Relaxed structures: Fm-3m NiSi2(111) on Pbam Ru5Si3(010)

7 cells of NiSi2(111) on 4 of Ru5Si3(010), with [1-21] along [101]; the film is strained by +0.2% and −4.2% in the plane and +1.8% along its normal. The learned potential PET-MAD placed the film on the substrate, for up to three pairs of terminations. DFT then relaxed up to 6 Å on each side of the interface, with the rest of the substrate held and the rest of the film rigid, and the same atoms of each slab alone.

The interface (28 Ni, 60 Ru and 92 Si atoms), relaxed in r2SCAN+rVV10:
180
Lattice="4.0162 5.2316 0 -12.0485 5.2316 0 0 0 40.32" pbc="T T F"
Si -8.032 5.194 7.234
Si -4.016 5.194 7.234
Si 0 5.194 7.234
Si -8.032 10.425 7.234
Ru -4.014 2.482 7.319
Ru 0.002 2.482 7.319
Ru -8.03 7.714 7.319
Ru -4.014 7.714 7.319
Ru -10.039 4.418 8.161
Ru -6.022 4.418 8.161
Ru -2.006 4.418 8.161
Ru 2.01 4.418 8.161
Si -2.006 2.003 8.575
Si -10.038 7.235 8.575
Si -6.022 7.235 8.575
Si -2.006 7.235 8.575
Ru 0 0.781 9.456
Ru -8.032 6.012 9.456
Ru -4.016 6.012 9.456
Ru 0 6.012 9.456
Ru -4.017 3.409 9.861
Ru -0.001 3.409 9.861
Ru -8.034 8.64 9.861
Ru -4.017 8.64 9.861
Si -10.04 4.576 10.647
Si -6.023 4.576 10.647
Si -2.007 4.576 10.647
Si 2.009 4.576 10.647
Ru -2.008 1.747 11.008
Ru -10.04 6.979 11.008
Ru -6.024 6.979 11.008
Ru -2.008 6.979 11.008
Si -4.016 2.618 12.08
Si 0 2.618 12.08
Ru -8.034 5.219 12.069
Ru -4.017 5.219 12.069
Ru -0.001 5.219 12.069
Si -8.032 7.849 12.08
Si -4.016 7.849 12.08
Ru -8.034 10.45 12.069
Ru -6.024 3.482 13.128
Ru -2.008 3.482 13.128
Ru 2.008 3.482 13.128
Ru -6.024 8.714 13.128
Si -10.04 5.912 13.393
Si -6.024 5.912 13.393
Si -2.008 5.911 13.393
Si 2.008 5.912 13.393
Ru -4.016 1.791 14.278
Ru 0 1.791 14.278
Ru -8.032 7.023 14.278
Ru -4.016 7.023 14.278
Ru -8.032 4.407 14.727
Ru -4.016 4.407 14.727
Ru 0 4.407 14.727
Ru -8.032 9.639 14.727
Si -2.008 3.207 15.521
Si -6.024 8.43 15.511
Si -6.012 3.259 15.556
Si 2.003 3.38 15.638
Ru -2.006 6.059 15.83
Ru -10.039 6.187 15.816
Ru 1.984 6.035 15.944
Ru -6.009 6.061 15.919
Ru -4.006 2.577 16.918
Ru -0.025 2.602 16.938
Si -4.084 5.147 16.933
Si -7.887 5.166 16.949
Ru -3.994 7.831 16.915
Si 0.042 5.139 17.002
Si 3.881 5.191 16.996
Ru -8.017 7.871 16.953
Ru -10.018 4.504 17.759
Ru -2.07 4.361 17.917
Si -1.994 6.99 18.059
Si -10.046 7.105 18.137
Ru -5.998 4.164 18.182
Si -5.973 7.261 18.208
Si -2.033 1.842 18.29
Ru 1.974 4.271 18.301
Ru -4.081 6.035 19.128
Ru 0.063 0.788 19.219
Ru -7.908 6.081 19.169
Ru -0.019 6.064 19.233
Ru -4.336 8.726 19.478
Ru -7.416 8.664 19.705
Ru -0.532 3.249 19.766
Ru -3.721 3.462 20.131
Si -2.028 5.156 20.128
Si -9.881 5.128 20.232
Si -5.988 4.955 20.362
Ru -2.164 7.548 20.406
Ru -9.774 7.616 20.51
Si 1.101 4.459 20.733
Ru -2.164 1.332 21.351
Si 3.399 4.603 21.379
Si -7.352 7.099 21.445
Ru -4.947 7.206 21.448
Si -0.458 6.892 21.843
Si -3.92 5.158 21.882
Si -7.425 3.75 21.968
Si -0.845 3.186 22.096
Si -10.261 6.197 22.355
Ni -3.178 3.276 22.935
Ni -6.175 5.436 22.891
Ni -9.473 4.122 23.002
Ni 0.272 4.949 23.018
Ni -2.689 6.969 22.951
Ni -8.866 7.868 23.033
Ni -0.269 1.101 23.122
Si -5.351 3.471 23.691
Si -1.879 5.005 23.686
Si -2.392 1.296 23.824
Si 1.026 2.908 23.776
Si -8.207 5.812 23.767
Si -4.869 7.263 23.794
Si -7.601 9.534 23.796
Si -3.212 3.311 25.209
Si -6.103 5.527 25.202
Si -2.656 7.029 25.203
Si -0.34 1.074 25.326
Si 0.242 4.848 25.274
Si -8.937 7.828 25.278
Si -5.513 9.29 25.256
Ni 0.972 2.815 26.136
Ni -5.349 3.528 26.081
Ni -1.909 5.034 26.092
Ni -8.212 5.785 26.118
Ni -4.78 7.259 26.1
Ni -2.478 1.329 26.16
Ni -7.62 9.528 26.163
Si -1.163 3.039 26.914
Si -7.475 3.755 26.894
Si 2.289 4.534 26.91
Si -4.037 5.249 26.895
Si -10.33 6.028 26.913
Si -0.602 6.76 26.901
Si -6.897 7.499 26.911
Si -2.493 1.295 28.439
Si 0.949 2.79 28.439
Si -5.362 3.537 28.439
Si -1.919 5.032 28.439
Si -8.23 5.779 28.439
Si -4.788 7.274 28.439
Si -7.657 9.516 28.439
Ni -1.178 3.018 29.232
Ni -7.489 3.765 29.232
Ni 2.264 4.512 29.232
Ni -4.047 5.26 29.232
Ni -10.358 6.007 29.232
Ni -0.604 6.754 29.232
Ni -6.915 7.502 29.232
Si -0.435 1.004 30.065
Si -3.304 3.246 30.065
Si 0.139 4.741 30.065
Si -6.172 5.488 30.065
Si -2.73 6.983 30.065
Si -9.041 7.73 30.065
Si -5.599 9.225 30.065
Si -1.168 3.027 31.599
Si -7.479 3.775 31.599
Si 2.275 4.522 31.599
Si -4.037 5.27 31.599
Si -10.348 6.017 31.599
Si -0.594 6.764 31.599
Si -6.905 7.512 31.599
Ni -0.428 1.011 32.36
Ni -3.297 3.253 32.36
Ni 0.145 4.748 32.36
Ni -6.166 5.495 32.36
Ni -2.723 6.99 32.36
Ni -9.034 7.738 32.36
Ni -5.592 9.232 32.36
Si -2.556 1.238 33.151
Si 0.887 2.733 33.151
Si -5.424 3.48 33.151
Si -1.982 4.975 33.151
Si -8.293 5.722 33.151
Si -4.851 7.217 33.151
Si -7.719 9.459 33.151

The strained slab of Fm-3m NiSi2(111) alone (28 Ni and 56 Si atoms), relaxed in r2SCAN+rVV10:
84
Lattice="4.0162 5.2316 0 -12.0485 5.2316 0 0 0 24" pbc="T T F"
Si -1.072 3.103 6.572
Si -7.383 3.85 6.572
Si 2.37 4.597 6.572
Si -3.941 5.345 6.572
Si -10.252 6.092 6.572
Si -0.499 6.839 6.572
Si -6.81 7.587 6.572
Ni -0.326 1.087 7.324
Ni -3.195 3.329 7.324
Ni 0.248 4.824 7.324
Ni -6.064 5.571 7.324
Ni -2.621 7.066 7.324
Ni -8.932 7.813 7.324
Ni -5.49 9.308 7.324
Si -2.452 1.315 8.062
Si 0.991 2.81 8.062
Si -5.321 3.557 8.062
Si -1.878 5.052 8.062
Si -8.189 5.8 8.062
Si -4.747 7.294 8.062
Si -7.616 9.536 8.062
Si -0.333 1.082 9.607
Si -3.201 3.324 9.607
Si 0.241 4.819 9.607
Si -6.07 5.567 9.607
Si -2.628 7.061 9.607
Si -8.939 7.809 9.607
Si -5.496 9.303 9.607
Ni -2.457 1.312 10.428
Ni 0.985 2.807 10.428
Ni -5.326 3.554 10.428
Ni -1.883 5.049 10.428
Ni -8.195 5.796 10.428
Ni -4.752 7.291 10.428
Ni -7.621 9.533 10.428
Si -1.142 3.035 11.235
Si -7.454 3.783 11.235
Si 2.3 4.53 11.235
Si -4.011 5.277 11.235
Si -10.322 6.025 11.235
Si -0.569 6.772 11.235
Si -6.88 7.52 11.235
Si -2.468 1.307 12.76
Si 0.975 2.802 12.76
Si -5.337 3.549 12.76
Si -1.894 5.044 12.76
Si -8.205 5.791 12.76
Si -4.763 7.286 12.76
Si -7.631 9.528 12.76
Ni -1.153 3.029 13.553
Ni -7.464 3.777 13.553
Ni 2.289 4.524 13.553
Ni -4.022 5.271 13.553
Ni -10.333 6.019 13.553
Ni -0.579 6.766 13.553
Ni -6.89 7.513 13.553
Si -0.41 1.016 14.386
Si -3.279 3.258 14.386
Si 0.164 4.753 14.386
Si -6.147 5.5 14.386
Si -2.705 6.995 14.386
Si -9.016 7.742 14.386
Si -5.573 9.237 14.386
Si -1.143 3.039 15.92
Si -7.454 3.786 15.92
Si 2.3 4.534 15.92
Si -4.011 5.281 15.92
Si -10.323 6.029 15.92
Si -0.569 6.776 15.92
Si -6.88 7.523 15.92
Ni -0.403 1.023 16.682
Ni -3.272 3.265 16.682
Ni 0.171 4.76 16.682
Ni -6.141 5.507 16.682
Ni -2.698 7.002 16.682
Ni -9.009 7.749 16.682
Ni -5.567 9.244 16.682
Si -2.53 1.25 17.473
Si 0.912 2.744 17.473
Si -5.399 3.492 17.473
Si -1.957 4.986 17.473
Si -8.268 5.734 17.473
Si -4.825 7.228 17.473
Si -7.694 9.471 17.473

The interface (28 Ni, 60 Ru and 92 Si atoms), relaxed in r2SCAN+rVV10:
180
Lattice="4.0162 5.2316 0 -12.0485 5.2316 0 0 0 40.32" pbc="T T F"
Ru -10.039 4.869 7.246
Ru -6.023 4.869 7.246
Ru -2.007 4.869 7.246
Ru 2.009 4.869 7.246
Si -2.009 2.356 7.332
Si -10.042 7.587 7.332
Si -6.026 7.587 7.332
Si -2.009 7.587 7.332
Ru 0.003 0.761 8.016
Ru -8.029 5.993 8.016
Ru -4.013 5.993 8.016
Ru 0.003 5.993 8.016
Ru -4.018 3.302 8.429
Ru -0.002 3.302 8.429
Ru -8.034 8.534 8.429
Ru -4.018 8.534 8.429
Si -10.039 4.409 9.514
Si -6.023 4.409 9.514
Si -2.007 4.409 9.514
Si 2.009 4.409 9.514
Ru -2.008 1.724 9.686
Ru -10.04 6.956 9.686
Ru -6.024 6.956 9.686
Ru -2.008 6.956 9.686
Ru -8.032 5.2 10.63
Ru -4.016 5.2 10.63
Ru 0 5.2 10.63
Ru -8.032 10.432 10.63
Si -4.016 2.628 10.711
Si 0.001 2.628 10.711
Si -8.032 7.86 10.711
Si -4.016 7.86 10.711
Ru -6.024 3.492 11.806
Ru -2.007 3.492 11.806
Ru 2.009 3.492 11.806
Ru -6.024 8.724 11.806
Si -10.04 5.912 12.032
Si -6.024 5.912 12.032
Si -2.008 5.911 12.032
Si 2.008 5.912 12.032
Ru -4.016 1.791 12.917
Ru 0 1.791 12.917
Ru -8.032 7.023 12.917
Ru -4.016 7.023 12.917
Ru -8.032 4.407 13.366
Ru -4.016 4.407 13.366
Ru 0 4.407 13.366
Ru -8.032 9.639 13.366
Si -6.024 3.296 14.252
Si -2.008 3.296 14.252
Si 2.008 3.296 14.252
Si -6.024 8.527 14.252
Ru -10.04 6.098 14.516
Ru -6.024 6.098 14.516
Ru -2.008 6.098 14.516
Ru 2.008 6.098 14.516
Ru -4.028 2.592 15.56
Ru 0.027 2.643 15.563
Si 0.018 5.248 15.577
Si -7.995 5.263 15.557
Si -4.06 5.253 15.597
Ru -3.998 7.803 15.601
Ru -8.049 7.865 15.567
Si -8.024 10.442 15.565
Ru -2.044 4.357 16.577
Ru -5.945 9.529 16.561
Ru -6.036 4.324 16.659
Si -1.995 1.918 16.836
Ru 2.021 4.493 16.78
Si -9.987 7.291 16.91
Si -5.996 7.151 16.995
Si -2.079 7.159 16.982
Ru 0.214 0.818 17.744
Ru -8.019 6.045 17.776
Ru -0.18 6.021 17.827
Ru -4.052 6.012 17.893
Ru -3.908 3.371 18.158
Ru -0.077 3.425 18.187
Ru -7.859 8.642 18.224
Ru -4.043 8.658 18.459
Si -9.952 4.841 18.863
Si -6.059 4.597 18.981
Si -2.018 4.66 19.02
Ru -1.924 1.436 19.231
Si 2.184 4.364 19.204
Ru -10.017 7.223 19.523
Ru -6.139 6.882 19.762
Ru -2.203 6.842 19.857
Si -3.945 2.213 20.129
Si -0.197 2.546 20.308
Ru -4.29 4.705 20.531
Ru 0.172 5.016 20.479
Ru -11.75 5.263 20.464
Si -8.07 8.056 20.459
Si -4.217 7.973 20.617
Ru -8.682 5.202 21.088
Si -6.356 5.273 21.612
Si 2.345 5.887 21.63
Si -9.916 7.278 21.91
Si -6.283 8.711 21.851
Si -3.23 6.386 22.056
Si -3.857 2.917 22.35
Si -0.631 4.085 22.368
Ni -7.607 7.027 22.811
Ni -10.881 5.483 22.927
Ni -4.135 8.475 22.921
Ni 1.552 4.054 22.964
Ni -1.169 6.263 22.96
Ni -4.676 4.846 23.118
Ni -1.828 2.454 23.195
Si -8.318 9.064 23.575
Si -6.012 3.067 23.693
Si -8.783 5.279 23.72
Si -5.477 6.846 23.718
Si 0.353 2.233 23.767
Si -2.533 4.564 23.837
Si 0.908 6.013 23.861
Si -7.554 7.026 25.144
Si 1.659 4.011 25.24
Si -10.94 5.484 25.192
Si -4.083 8.523 25.213
Si -4.667 4.808 25.331
Si -1.191 6.285 25.269
Si -1.766 2.505 25.401
Ni 0.388 2.276 26.134
Ni -5.97 3.046 26.099
Ni -2.515 4.568 26.144
Ni -8.82 5.298 26.103
Ni -5.423 6.824 26.099
Ni -8.259 9.023 26.064
Ni 0.908 6.011 26.18
Si -0.95 0.557 26.904
Si -3.841 2.824 26.91
Si -0.382 4.292 26.921
Si -6.709 5.078 26.895
Si -3.283 6.577 26.906
Si -9.543 7.303 26.912
Si -6.136 8.826 26.901
Si 0.37 2.309 28.44
Si -5.941 3.057 28.44
Si -2.499 4.551 28.44
Si -8.81 5.299 28.44
Si 0.943 6.046 28.44
Si -5.368 6.793 28.44
Si -8.236 9.036 28.44
Ni -0.945 0.587 29.233
Ni -3.814 2.829 29.233
Ni -0.372 4.324 29.233
Ni -6.683 5.071 29.233
Ni -3.24 6.566 29.233
Ni -9.551 7.313 29.233
Ni -6.109 8.808 29.233
Si -1.688 2.6 30.066
Si 1.754 4.095 30.066
Si -4.557 4.843 30.066
Si -10.868 5.59 30.066
Si -1.115 6.337 30.066
Si -7.426 7.085 30.066
Si -3.983 8.579 30.066
Si -0.955 0.577 31.601
Si -3.824 2.819 31.601
Si -0.382 4.314 31.601
Si -6.693 5.061 31.601
Si -3.25 6.556 31.601
Si -9.562 7.303 31.601
Si -6.119 8.798 31.601
Ni -1.695 2.593 32.362
Ni 1.747 4.088 32.362
Ni -4.564 4.835 32.362
Ni -10.875 5.583 32.362
Ni -1.121 6.33 32.362
Ni -7.433 7.077 32.362
Ni -3.99 8.572 32.362
Si 0.432 2.367 33.153
Si -5.879 3.114 33.153
Si -2.437 4.609 33.153
Si -8.748 5.356 33.153
Si 1.006 6.103 33.153
Si -5.305 6.851 33.153
Si -8.174 9.093 33.153

The interface (28 Ni, 60 Ru and 92 Si atoms), relaxed in r2SCAN+rVV10:
180
Lattice="4.0162 5.2316 0 -12.0485 5.2316 0 0 0 40.32" pbc="T T F"
Ru -0.003 0.756 7.146
Ru -8.035 5.988 7.146
Ru -4.019 5.988 7.146
Ru -0.003 5.988 7.146
Ru -4.019 3.445 7.344
Ru -0.002 3.445 7.344
Ru -8.035 8.677 7.344
Ru -4.019 8.677 7.344
Si -10.042 4.412 8.207
Si -6.026 4.412 8.207
Si -2.01 4.412 8.207
Si 2.007 4.412 8.207
Ru -2.009 1.643 8.284
Ru -10.041 6.874 8.284
Ru -6.025 6.874 8.284
Ru -2.009 6.874 8.284
Si -4.017 2.653 9.542
Si -0.001 2.653 9.542
Si -8.033 7.884 9.542
Si -4.017 7.884 9.542
Ru 0 0.028 9.589
Ru -8.032 5.26 9.589
Ru -4.016 5.26 9.589
Ru 0 5.26 9.589
Ru -6.024 3.442 10.547
Ru -2.008 3.442 10.547
Ru 2.008 3.442 10.547
Ru -6.024 8.674 10.547
Si -10.041 5.881 10.909
Si -6.024 5.881 10.909
Si -2.008 5.881 10.909
Si 2.008 5.881 10.909
Ru -4.017 1.802 11.749
Ru -0.001 1.802 11.749
Ru -8.034 7.034 11.749
Ru -4.017 7.034 11.749
Ru -8.032 4.407 12.207
Ru -4.016 4.407 12.207
Ru 0 4.407 12.207
Ru -8.032 9.639 12.207
Si -6.024 3.296 13.093
Si -2.008 3.296 13.093
Si 2.008 3.296 13.093
Si -6.024 8.527 13.093
Ru -10.04 6.098 13.357
Ru -6.024 6.098 13.357
Ru -2.008 6.098 13.357
Ru 2.008 6.098 13.357
Si 0 0 14.427
Ru -4.016 2.616 14.427
Ru 0 2.616 14.427
Si -8.032 5.232 14.427
Si -4.016 5.232 14.427
Si 0 5.232 14.427
Ru -8.032 7.847 14.427
Ru -4.016 7.847 14.427
Ru 2.026 4.376 15.448
Ru -6.045 4.383 15.525
Ru -1.977 4.367 15.475
Ru -6.052 9.565 15.461
Si -6.019 7.126 15.685
Si -1.988 7.17 15.707
Si -1.997 1.955 15.757
Si -10.052 7.2 15.78
Ru 0.001 0.841 16.644
Ru -8.122 6.039 16.649
Ru -3.939 6.057 16.619
Ru 0.041 6.093 16.642
Ru -3.979 3.453 17.075
Ru 0.068 3.495 17.066
Ru -8.071 8.646 17.105
Ru -4.094 8.659 17.134
Si -10.11 4.71 17.814
Si 2.038 4.776 17.804
Si -1.952 4.631 17.888
Si -6.06 4.419 17.956
Ru -6.032 6.816 18.167
Ru -2.007 7.09 18.268
Ru -1.935 1.93 18.372
Ru -10.092 7.051 18.449
Si -7.992 7.638 19.235
Si -3.968 2.668 19.345
Si 0.018 2.819 19.259
Ru -3.949 5.149 19.323
Si -4.089 7.765 19.347
Ru 0.124 5.413 19.358
Ru -8.06 10.27 19.446
Ru -8.361 5.014 19.574
Si -6.191 5.764 20.248
Si -2.057 6.15 20.387
Si -1.88 0.89 20.529
Ru -5.906 3.416 20.642
Si -10.366 6.323 20.631
Ru -6.205 8.174 20.635
Ru -1.66 3.77 20.691
Ru 1.494 3.593 21.051
Si -8.285 9.054 21.532
Si -3.753 4.314 21.714
Si -0.03 5.486 21.882
Si -9.233 4.777 21.999
Si -0.475 2.069 22.169
Si -5.97 6.523 22.466
Si -2.748 7.66 22.475
Ni 2.264 5.419 22.904
Ni -10.326 6.834 22.927
Ni -4.542 2.358 23.002
Ni -7.263 4.619 23.078
Ni -1.147 3.926 23.23
Ni -6.793 8.495 23.173
Ni -3.971 6.067 23.323
Si 1.061 3.654 23.733
Si -8.158 6.684 23.727
Si -2.445 2.177 23.832
Si -11.652 5.23 23.799
Si -4.67 8.195 23.937
Si -5.199 4.346 23.953
Si -1.802 5.908 23.959
Si 2.335 5.386 25.24
Si -4.504 2.388 25.344
Si -10.252 6.911 25.251
Si -1.072 3.909 25.42
Si -7.341 4.67 25.371
Si -6.82 8.441 25.393
Si -3.926 6.137 25.523
Ni -2.387 2.159 26.216
Ni 1.077 3.671 26.192
Ni -11.595 5.22 26.191
Ni -8.123 6.669 26.17
Ni -5.248 4.39 26.285
Ni -1.783 5.94 26.297
Ni -4.679 8.201 26.255
Si -0.249 1.977 27.015
Si -3.107 4.184 27.03
Si -9.459 4.98 27.003
Si 0.344 5.674 27.032
Si -6.002 6.445 27.005
Si -8.859 8.693 26.994
Si -2.553 7.941 27.051
Si -2.364 2.193 28.553
Si 1.079 3.687 28.553
Si -5.233 4.435 28.553
Si -11.544 5.182 28.553
Si -1.79 5.93 28.553
Si -8.101 6.677 28.553
Si -4.659 8.172 28.553
Ni -0.236 1.965 29.346
Ni -3.105 4.207 29.346
Ni -9.416 4.955 29.346
Ni 0.337 5.702 29.346
Ni -5.974 6.449 29.346
Ni -2.531 7.944 29.346
Ni -8.842 8.691 29.346
Si -4.422 2.484 30.179
Si -0.98 3.979 30.179
Si -7.291 4.726 30.179
Si 2.463 5.473 30.179
Si -3.848 6.221 30.179
Si -10.159 6.968 30.179
Si -6.717 8.463 30.179
Si -0.246 1.955 31.713
Si -3.115 4.197 31.713
Si -9.426 4.945 31.713
Si 0.327 5.692 31.713
Si -5.984 6.439 31.713
Si -2.541 7.934 31.713
Si -8.853 8.682 31.713
Ni -4.429 2.477 32.475
Ni -0.986 3.971 32.475
Ni -7.297 4.719 32.475
Ni 2.456 5.466 32.475
Ni -3.855 6.213 32.475
Ni -10.166 6.961 32.475
Ni -6.724 8.456 32.475
Si -2.301 2.25 33.266
Si 1.141 3.745 33.266
Si -5.17 4.492 33.266
Si -11.481 5.24 33.266
Si -1.728 5.987 33.266
Si -8.039 6.734 33.266
Si -4.596 8.229 33.266
